Relaxed surfaces of BTe7Ni12Ge4 (R3m)

Miller indices refer to the conventional cell with roughly a = 7.8 Å, c = 24.0 Å. A slab's termination, or an adsorbate's site, needn't be the most stable one. Unless it was free, the lattice is the bulk crystal's, which may come from another functional.

A (0001) slab with Cl added as an adsorbate (2 B, 1 Cl, 8 Ge, 24 Ni and 14 Te atoms), relaxed in r2SCAN with the first 24 atoms held:
49
Lattice="7.7665 0 0 -3.8832 6.726 0 0 0 28.09" pbc="T T F"
Te 0 0 5.88
Te -1.914 3.379 5.965
Te 1.914 3.379 5.965
Te 0 6.694 5.965
Ni 1.947 1.124 7.19
Ni 5.82 1.124 7.19
Ni 3.883 4.478 7.19
Ni 0 4.484 7.258
Ge 3.883 2.242 8.296
Ni 0 0 8.409
Ni 3.883 0.025 8.577
Ge 0 2.253 8.63
Ni 1.963 3.35 8.577
Ni 5.803 3.35 8.577
Ge -1.932 5.6 8.63
Ge 1.932 5.6 8.63
Ni 0 4.484 9.896
Ni 1.705 0.984 9.969
Ni 6.062 0.984 9.969
Ni 3.883 4.757 9.969
B 0 0 10.375
Te 3.883 0.022 11.136
Te 1.961 3.352 11.136
Te 5.806 3.352 11.136
Te 1.915 1.15 14.471
Te 5.774 1.15 14.497
Te -0.062 4.52 14.488
Te 3.845 4.492 14.471
Ni -0.04 2.305 15.722
Ni 3.861 2.255 15.718
Ni -1.985 5.63 15.708
Ni 1.867 5.608 15.722
Ge 7.735 0.018 16.931
Ni 1.909 1.181 17.016
Ge 1.85 3.416 17.021
Ni 3.815 4.482 17.016
Ni 5.802 1.134 17.065
Ge 3.83 0.045 17.246
Ge 5.759 3.387 17.246
Ni -0.115 4.55 17.213
Ni -2.21 5.76 18.319
Ni 3.846 2.264 18.4
Ni 0.005 2.382 18.401
Ni 1.823 5.531 18.401
B 0.412 4.246 19.132
Te 5.815 1.127 19.628
Te 1.858 1.184 19.644
Te 3.787 4.525 19.644
Cl -0.065 4.521 20.815

A (0001) slab (2 B, 8 Ge, 24 Ni and 14 Te atoms), relaxed in r2SCAN with the first 24 atoms held:
48
Lattice="7.7665 0 0 -3.8832 6.726 0 0 0 28.09" pbc="T T F"
Te 0 0 5.88
Te -1.914 3.379 5.965
Te 1.914 3.379 5.965
Te 0 6.694 5.965
Ni 1.947 1.124 7.19
Ni 5.82 1.124 7.19
Ni 3.883 4.478 7.19
Ni 0 4.484 7.258
Ge 3.883 2.242 8.296
Ni 0 0 8.409
Ni 3.883 0.025 8.577
Ge 0 2.253 8.63
Ni 1.963 3.35 8.577
Ni 5.803 3.35 8.577
Ge -1.932 5.6 8.63
Ge 1.932 5.6 8.63
Ni 0 4.484 9.896
Ni 1.705 0.984 9.969
Ni 6.062 0.984 9.969
Ni 3.883 4.757 9.969
B 0 0 10.375
Te 3.883 0.022 11.136
Te 1.961 3.352 11.136
Te 5.806 3.352 11.136
Te 1.959 1.125 14.494
Te 5.812 1.129 14.531
Te -0.029 4.501 14.468
Te 3.888 4.467 14.494
Ni 0.004 2.279 15.742
Ni -1.951 5.61 15.728
Ni 1.911 5.583 15.742
Ni 3.901 2.232 15.766
Ge 1.911 3.381 16.93
Ge -3.864 6.715 16.937
Ni 5.858 1.102 17.129
Ni 1.936 1.158 17.07
Ni -0.058 4.517 17.122
Ni 3.848 4.471 17.07
Ge 3.867 0.024 17.254
Ge 5.796 3.365 17.254
Ni 3.89 2.238 18.429
Ni -2.127 5.712 18.355
Ni 0.023 2.388 18.493
Ni 1.826 5.512 18.493
B 0.65 4.109 18.893
Te 5.823 1.122 19.699
Te 1.906 1.154 19.676
Te 3.836 4.498 19.676

A (0001) slab with OH added as an adsorbate (2 B, 8 Ge, 1 H, 24 Ni, 1 O and 14 Te atoms), relaxed in r2SCAN with the first 24 atoms held:
50
Lattice="7.7665 0 0 -3.8832 6.726 0 0 0 28.09" pbc="T T F"
Te 0 0 5.88
Te -1.914 3.379 5.965
Te 1.914 3.379 5.965
Te 0 6.694 5.965
Ni 1.947 1.124 7.19
Ni 5.82 1.124 7.19
Ni 3.883 4.478 7.19
Ni 0 4.484 7.258
Ge 3.883 2.242 8.296
Ni 0 0 8.409
Ni 3.883 0.025 8.577
Ge 0 2.253 8.63
Ni 1.963 3.35 8.577
Ni 5.803 3.35 8.577
Ge -1.932 5.6 8.63
Ge 1.932 5.6 8.63
Ni 0 4.484 9.896
Ni 1.705 0.984 9.969
Ni 6.062 0.984 9.969
Ni 3.883 4.757 9.969
B 0 0 10.375
Te 3.883 0.022 11.136
Te 1.961 3.352 11.136
Te 5.806 3.352 11.136
Te 1.896 1.143 14.483
Te 5.744 1.144 14.485
Te -0.062 4.516 14.469
Te 3.821 4.556 14.473
Ni -0.063 2.327 15.733
Ni 3.82 2.306 15.69
Ni -1.941 5.611 15.74
Ni 1.816 5.611 15.74
Ge 7.703 0.058 17.011
Ni 1.901 1.186 17.01
Ni 5.738 1.186 17.012
Ni 3.82 4.527 17.011
Ge 1.87 3.429 17.051
Ge 5.77 3.429 17.051
Ge 3.82 0.025 17.291
Ni -0.063 4.522 17.392
Ni -2.157 5.756 18.34
Ni 2.03 5.756 18.34
Ni -0.064 2.258 18.388
Ni 3.819 2.304 18.383
B -0.063 3.999 19.256
Te 1.876 1.19 19.656
Te 5.763 1.19 19.656
Te 3.82 4.544 19.655
O -0.063 4.376 20.53
H -0.062 5.33 20.679

A (0001) slab (2 B, 8 Ge, 24 Ni and 14 Te atoms), relaxed in r2SCAN with the first 24 atoms held:
48
Lattice="7.7665 0 0 -3.8832 6.726 0 0 0 28.09" pbc="T T F"
Te 0 0 5.88
Te -1.914 3.379 5.965
Te 1.914 3.379 5.965
Te 0 6.694 5.965
Ni 1.947 1.124 7.19
Ni 5.82 1.124 7.19
Ni 3.883 4.478 7.19
Ni 0 4.484 7.258
Ge 3.883 2.242 8.296
Ni 0 0 8.409
Ni 3.883 0.025 8.577
Ge 0 2.253 8.63
Ni 1.963 3.35 8.577
Ni 5.803 3.35 8.577
Ge -1.932 5.6 8.63
Ge 1.932 5.6 8.63
Ni 0 4.484 9.896
Ni 1.705 0.984 9.969
Ni 6.062 0.984 9.969
Ni 3.883 4.757 9.969
B 0 0 10.375
Te 3.883 0.022 11.136
Te 1.961 3.352 11.136
Te 5.806 3.352 11.136
Te -0.025 4.487 14.445
Te 1.947 1.142 14.544
Te 5.769 1.142 14.545
Te 3.858 4.451 14.545
Ni -0.025 2.239 15.755
Ni 3.857 2.244 15.83
Ni -1.972 5.611 15.756
Ni 1.922 5.611 15.756
Ge 7.741 0.004 16.846
Ni -0.025 4.485 16.97
Ge 3.858 0.011 17.204
Ni 1.894 1.11 17.169
Ni 5.822 1.11 17.17
Ge 1.925 3.362 17.208
Ge 5.791 3.362 17.208
Ni 3.858 4.515 17.169
Ni 3.858 2.247 18.468
Ni -0.025 2.515 18.535
Ni -1.726 5.47 18.538
Ni 1.675 5.47 18.538
B -0.026 4.48 18.935
Te 1.893 1.111 19.705
Te 5.823 1.111 19.705
Te 3.858 4.516 19.705
